Relaxed crystal structures

KSCN (Pbcm), relaxed in HSE06:
{"group": "Pbcm", "cell": {"a": 6.804, "b": 6.68, "c": 7.727}, "sites": [["K", "4c", 0.2027, 0.25, 0], ["C", "4d", 0.2305, 0.7111, 0.25], ["N", "4d", 0.1124, 0.5831, 0.25], ["S", "4d", 0.3945, 0.8898, 0.25]]}

BaCN2 (R-3c), relaxed in HSE06:
{"group": "R-3c", "cell": {"a": 15.072, "c": 7.431}, "sites": [["Ba", "18e", 0.2103, 0, 0.25], ["C", "18e", 0.7838, 0, 0.25], ["N", "36f", 0.0492, 0.2401, 0.8907]]}

SiC (P3m1), relaxed in HSE06:
{"group": "P3m1", "cell": {"a": 3.074, "c": 25.134}, "sites": [["Si", "1a", 0, 0, 0], ["Si", "1a", 0, 0, 0.2001], ["Si", "1a", 0, 0, 0.4001], ["Si", "1a", 0, 0, 0.6002], ["Si", "1b", "1/3", "2/3", 0.1001], ["Si", "1b", "1/3", "2/3", 0.5002], ["Si", "1b", "1/3", "2/3", 0.8001], ["Si", "1c", "2/3", "1/3", 0.3001], ["Si", "1c", "2/3", "1/3", 0.7001], ["Si", "1c", "2/3", "1/3", 0.9001], ["C", "1a", 0, 0, 0.075], ["C", "1a", 0, 0, 0.2751], ["C", "1a", 0, 0, 0.4752], ["C", "1a", 0, 0, 0.6752], ["C", "1b", "1/3", "2/3", 0.1753], ["C", "1b", "1/3", "2/3", 0.5754], ["C", "1b", "1/3", "2/3", 0.8754], ["C", "1c", "2/3", "1/3", 0.3754], ["C", "1c", "2/3", "1/3", 0.7751], ["C", "1c", "2/3", "1/3", 0.9751]]}

Na2CS3 (C2/c), relaxed in HSE06:
{"group": "C2/c", "cell": {"a": 10.159, "b": 6.376, "c": 8.588, "beta": 106.86}, "sites": [["Na", "8f", 0.1296, 0.2033, 0.1076], ["C", "4e", 0, 0.5962, 0.25], ["S", "4e", 0, 0.8652, 0.25], ["S", "8f", 0.1306, 0.4598, 0.3821]]}

SrCN2 (Pnma), relaxed in HSE06:
{"group": "Pnma", "cell": {"a": 12.483, "b": 3.976, "c": 5.405}, "sites": [["Sr", "4c", 0.1303, 0.25, 0.116], ["C", "4c", 0.3769, 0.25, 0.1183], ["N", "4c", 0.328, 0.25, 0.9214], ["N", "4c", 0.4228, 0.25, 0.3185]]}

LiLa(CN2)2 (P21/m), relaxed in HSE06:
{"group": "P2_1/m", "cell": {"a": 5.436, "b": 3.781, "c": 10.136, "beta": 101.24}, "sites": [["Li", "2e", 0.0932, 0.25, 0.3548], ["La", "2e", 0.5224, 0.25, 0.8062], ["C", "2e", 0.7188, 0.25, 0.4722], ["C", "2e", 0.9235, 0.25, 0.1107], ["N", "2e", 0.1469, 0.25, 0.1598], ["N", "2e", 0.6973, 0.25, 0.0669], ["N", "2e", 0.7028, 0.25, 0.3488], ["N", "2e", 0.7474, 0.25, 0.5938]]}

NaSCN (Pnma), relaxed in HSE06:
{"group": "Pnma", "cell": {"a": 13.494, "b": 4.103, "c": 5.663}, "sites": [["Na", "4c", 0.1053, 0.25, 0.0712], ["C", "4c", 0.3841, 0.25, 0.1348], ["N", "4c", 0.4323, 0.25, 0.307], ["S", "4c", 0.3157, 0.25, 0.8971]]}

LiSCN (Pnma), relaxed in HSE06:
{"group": "Pnma", "cell": {"a": 12.537, "b": 3.715, "c": 5.295}, "sites": [["Li", "4c", 0.0932, 0.25, 0.0564], ["C", "4c", 0.3894, 0.25, 0.1181], ["N", "4c", 0.4411, 0.25, 0.3028], ["S", "4c", 0.3161, 0.25, 0.8652]]}

BaCN2 (R-3m), relaxed in HSE06:
{"group": "R-3m", "cell": {"a": 4.302, "c": 15.308}, "sites": [["Ba", "3a", 0, 0, 0], ["C", "3b", 0, 0, 0.5], ["N", "6c", 0, 0, 0.4198]]}
